Relaxed structures from a DFT study of the Σ9 (221)[1-10] symmetric tilt grain boundary in fcc Au

They can include metastable forms and reference structures, such as a clean host or a free molecule. Learned potentials proposed many of the starting structures, and made any amorphous part.

One form of the boundary (Au36), relaxed in r2SCAN:
{"group": "Pnma", "cell": {"a": 25.423, "b": 2.916, "c": 8.749}, "sites": [["Au", "4c", 0.0126, 0.75, 0.1404], ["Au", "4c", 0.0397, 0.25, 0.4174], ["Au", "4c", 0.0697, 0.75, 0.6922], ["Au", "4c", 0.0935, 0.25, 0.9693], ["Au", "4c", 0.1192, 0.75, 0.2508], ["Au", "4c", 0.1514, 0.25, 0.5294], ["Au", "4c", 0.1789, 0.75, 0.7977], ["Au", "4c", 0.2, 0.25, 0.0784], ["Au", "4c", 0.2257, 0.75, 0.3498]]}

One form of the boundary (Au40), relaxed in r2SCAN:
{"group": "Pnma", "cell": {"a": 8.749, "b": 2.916, "c": 28.342}, "sites": [["Au", "4c", 0.0231, 0.75, 0.1353], ["Au", "4c", 0.029, 0.25, 0.584], ["Au", "4c", 0.079, 0.75, 0.322], ["Au", "4c", 0.0816, 0.25, 0.9635], ["Au", "4c", 0.1355, 0.75, 0.2281], ["Au", "4c", 0.14, 0.25, 0.4886], ["Au", "4c", 0.1493, 0.75, 0.7879], ["Au", "4c", 0.1921, 0.25, 0.0613], ["Au", "4c", 0.1937, 0.75, 0.6586], ["Au", "4c", 0.2472, 0.75, 0.892]]}

One form of the boundary (Au38), relaxed in r2SCAN:
{"group": "Pbam", "cell": {"a": 8.749, "b": 26.982, "c": 2.916}, "sites": [["Au", "2a", 0, 0, 0], ["Au", "4g", 0.0545, 0.5519, 0], ["Au", "4g", 0.1167, 0.8992, 0], ["Au", "4g", 0.17, 0.6545, 0], ["Au", "4g", 0.2133, 0.7895, 0], ["Au", "4h", 0.003, 0.2731, 0.5], ["Au", "4h", 0.057, 0.1742, 0.5], ["Au", "4h", 0.1134, 0.3708, 0.5], ["Au", "4h", 0.1673, 0.0757, 0.5], ["Au", "4h", 0.2191, 0.4749, 0.5]]}

One form of the boundary (Au38), relaxed in r2SCAN:
{"group": "Pnnm", "cell": {"a": 8.749, "b": 26.813, "c": 2.916}, "sites": [["Au", "2d", 0, 0.5, 0.5], ["Au", "4g", 0.0097, 0.773, 0.5], ["Au", "4g", 0.0577, 0.0511, 0], ["Au", "4g", 0.0611, 0.6822, 0], ["Au", "4g", 0.1089, 0.3984, 0.5], ["Au", "4g", 0.1092, 0.8739, 0.5], ["Au", "4g", 0.1675, 0.5783, 0], ["Au", "4g", 0.1704, 0.1567, 0], ["Au", "4g", 0.2189, 0.2973, 0.5], ["Au", "4g", 0.2224, 0.9749, 0.5]]}

The boundary's supercell (Au114), relaxed in r2SCAN:
114
Lattice="8.7493 0 0 0 8.7493 0 0 0 26.8131" pbc="T T T"
Au 2.187 8.001 0.002
Au 5.104 8.001 0.002
Au 8.02 8.001 0.002
Au 0.728 1.667 0.734
Au 3.645 1.667 0.734
Au 6.561 1.667 0.734
Au 2.186 4.13 1.426
Au 5.103 4.13 1.426
Au 8.019 4.13 1.426
Au 0.728 6.562 2.1
Au 3.645 6.562 2.1
Au 6.561 6.562 2.1
Au 2.186 0.244 2.774
Au 5.103 0.244 2.774
Au 8.019 0.244 2.774
Au 0.728 2.707 3.466
Au 3.644 2.707 3.466
Au 6.561 2.707 3.466
Au 2.186 5.123 4.198
Au 5.102 5.123 4.198
Au 8.018 5.123 4.198
Au 0.728 7.539 4.827
Au 3.644 7.539 4.827
Au 6.56 7.539 4.827
Au 2.185 1.259 5.478
Au 5.102 1.259 5.478
Au 8.019 1.259 5.478
Au 0.727 3.71 6.28
Au 3.644 3.709 6.28
Au 6.56 3.71 6.281
Au 2.186 6.061 6.991
Au 5.102 6.061 6.991
Au 8.019 6.061 6.991
Au 0.727 8.52 7.537
Au 3.644 8.52 7.537
Au 6.56 8.52 7.537
Au 2.186 2.149 8.184
Au 5.102 2.149 8.184
Au 8.019 2.149 8.184
Au 0.728 6.523 9.422
Au 3.645 6.523 9.422
Au 6.561 6.523 9.422
Au 2.186 4.145 10.071
Au 5.103 4.145 10.07
Au 8.019 4.145 10.07
Au 0.728 1.686 10.616
Au 3.645 1.686 10.615
Au 6.561 1.686 10.615
Au 2.186 8.084 11.325
Au 5.103 8.084 11.326
Au 8.019 8.084 11.325
Au 0.729 5.634 12.129
Au 3.646 5.634 12.129
Au 6.562 5.634 12.129
Au 2.188 3.165 12.78
Au 5.104 3.164 12.779
Au 8.021 3.165 12.779
Au 0.729 0.748 13.408
Au 3.646 0.748 13.408
Au 6.563 0.748 13.408
Au 2.188 7.082 14.141
Au 5.105 7.083 14.141
Au 8.021 7.083 14.141
Au 0.73 4.619 14.832
Au 3.647 4.619 14.833
Au 6.563 4.619 14.832
Au 2.188 2.187 15.506
Au 5.105 2.187 15.506
Au 8.021 2.188 15.507
Au 0.73 8.505 16.181
Au 3.647 8.505 16.181
Au 6.563 8.506 16.181
Au 2.189 6.042 16.872
Au 5.105 6.042 16.872
Au 8.022 6.042 16.872
Au 0.731 3.626 17.605
Au 3.647 3.626 17.604
Au 6.564 3.626 17.604
Au 2.189 1.21 18.234
Au 5.106 1.21 18.234
Au 8.022 1.21 18.234
Au 0.731 7.49 18.884
Au 3.647 7.49 18.884
Au 6.564 7.49 18.884
Au 2.189 5.04 19.687
Au 5.105 5.04 19.687
Au 8.022 5.04 19.687
Au 0.731 2.689 20.397
Au 3.647 2.688 20.397
Au 6.564 2.689 20.397
Au 2.189 0.229 20.943
Au 5.106 0.229 20.943
Au 8.022 0.229 20.943
Au 0.731 6.601 21.591
Au 3.647 6.601 21.591
Au 6.564 6.6 21.591
Au 2.188 2.226 22.829
Au 5.105 2.226 22.829
Au 8.021 2.227 22.829
Au 0.73 4.605 23.477
Au 3.647 4.604 23.477
Au 6.563 4.604 23.477
Au 2.188 7.064 24.022
Au 5.105 7.063 24.022
Au 8.021 7.064 24.022
Au 0.73 0.665 24.732
Au 3.646 0.666 24.732
Au 6.563 0.666 24.732
Au 2.187 3.115 25.536
Au 5.104 3.115 25.536
Au 8.02 3.115 25.536
Au 0.729 5.585 26.186
Au 3.645 5.585 26.186
Au 6.562 5.585 26.186

The boundary's supercell (Au112), relaxed in r2SCAN:
112
Lattice="8.7493 0 0 0 8.7493 0 0 0 26.8131" pbc="T T T"
Au 2.179 7.986 0.024
Au 5.103 7.994 0.015
Au 8.024 7.985 0.028
Au 3.646 1.656 0.74
Au 6.559 1.655 0.738
Au 0.727 1.648 0.754
Au 2.182 4.124 1.438
Au 5.104 4.122 1.432
Au 8.024 4.119 1.433
Au 3.632 6.554 2.119
Au 6.575 6.553 2.119
Au 0.729 6.564 2.181
Au 2.153 0.209 2.823
Au 5.103 0.213 2.791
Au 8.055 0.207 2.824
Au 0.729 2.703 3.475
Au 3.65 2.684 3.468
Au 6.56 2.684 3.467
Au 5.106 5.124 4.201
Au 2.157 5.152 4.22
Au 8.051 5.15 4.217
Au 3.574 7.527 4.828
Au 6.638 7.526 4.827
Au 2.17 1.221 5.458
Au 5.106 1.234 5.471
Au 8.041 1.221 5.458
Au 0.731 3.689 6.275
Au 3.655 3.702 6.276
Au 6.559 3.702 6.276
Au 2.177 6.044 6.955
Au 8.038 6.046 6.954
Au 5.108 6.078 6.962
Au 0.732 8.458 7.402
Au 3.635 8.502 7.516
Au 6.581 8.5 7.516
Au 2.177 2.107 8.175
Au 5.109 2.122 8.176
Au 8.036 2.108 8.177
Au 0.733 6.533 9.396
Au 3.651 6.517 9.414
Au 6.564 6.517 9.417
Au 2.188 4.138 10.042
Au 8.026 4.142 10.041
Au 5.108 4.141 10.05
Au 0.731 1.703 10.641
Au 3.649 1.688 10.614
Au 6.568 1.692 10.621
Au 2.188 8.088 11.324
Au 5.108 8.088 11.333
Au 8.026 8.089 11.326
Au 0.73 5.646 12.118
Au 3.647 5.631 12.119
Au 6.569 5.641 12.132
Au 2.19 3.178 12.786
Au 5.106 3.172 12.784
Au 8.021 3.18 12.784
Au 0.725 0.764 13.434
Au 3.646 0.756 13.422
Au 6.57 0.763 13.431
Au 2.19 7.094 14.144
Au 5.103 7.093 14.147
Au 8.023 7.102 14.16
Au 0.725 4.63 14.839
Au 3.646 4.627 14.839
Au 6.567 4.625 14.845
Au 2.174 2.196 15.526
Au 5.117 2.196 15.526
Au 8.021 2.185 15.587
Au 0.694 8.542 16.231
Au 3.646 8.536 16.197
Au 6.596 8.541 16.229
Au 8.021 6.046 16.881
Au 2.19 6.065 16.874
Au 5.1 6.066 16.874
Au 0.698 3.599 17.624
Au 3.643 3.625 17.607
Au 6.592 3.598 17.626
Au 2.112 1.223 18.234
Au 5.175 1.223 18.234
Au 0.708 7.529 18.865
Au 3.643 7.515 18.877
Au 6.58 7.528 18.865
Au 2.19 5.047 19.683
Au 5.094 5.048 19.683
Au 8.018 5.061 19.682
Au 0.712 2.704 20.36
Au 3.642 2.671 20.369
Au 6.572 2.706 20.361
Au 8.017 0.291 20.809
Au 2.168 0.249 20.923
Au 5.114 0.247 20.922
Au 0.713 6.641 21.583
Au 3.641 6.627 21.582
Au 6.572 6.642 21.581
Au 2.185 2.232 22.824
Au 5.099 2.232 22.821
Au 8.017 2.216 22.802
Au 0.724 4.607 23.447
Au 6.561 4.611 23.449
Au 3.641 4.609 23.457
Au 8.019 7.046 24.047
Au 2.181 7.057 24.027
Au 5.101 7.061 24.021
Au 0.724 0.66 24.733
Au 3.641 0.661 24.739
Au 6.561 0.661 24.731
Au 2.18 3.108 25.539
Au 5.103 3.118 25.525
Au 8.02 3.103 25.524
Au 0.728 5.57 26.19
Au 3.643 5.577 26.191
Au 6.56 5.572 26.193

The cleaved cell (Au38), relaxed in r2SCAN:
38
Lattice="2.9164 0 0 0 8.7493 0 0 0 39.8131" pbc="T T F"
Au 0.727 6.38 7.23
Au 2.186 4.036 7.681
Au 0.727 1.749 8.307
Au 2.186 8.146 8.877
Au 0.727 5.618 9.886
Au 2.186 3.159 10.479
Au 0.727 0.718 11.072
Au 2.186 7.103 11.825
Au 0.727 4.618 12.55
Au 2.186 2.179 13.184
Au 0.727 8.513 13.88
Au 2.186 6.069 14.57
Au 0.727 3.657 15.302
Au 2.186 1.24 15.918
Au 0.727 7.519 16.594
Au 2.186 5.078 17.402
Au 0.727 2.721 18.079
Au 2.186 0.274 18.636
Au 0.727 6.65 19.296
Au 2.186 2.276 20.517
Au 0.727 4.649 21.177
Au 2.186 7.096 21.734
Au 0.727 0.703 22.411
Au 2.186 3.145 23.219
Au 0.727 5.615 23.895
Au 2.186 8.032 24.511
Au 0.727 1.694 25.243
Au 2.186 4.139 25.933
Au 0.727 6.554 26.629
Au 2.186 0.243 27.263
Au 0.727 2.728 27.988
Au 2.186 5.093 28.741
Au 0.727 7.534 29.334
Au 2.186 1.243 29.927
Au 0.727 3.772 30.936
Au 2.186 6.123 31.506
Au 0.727 8.411 32.132
Au 2.186 2.006 32.583
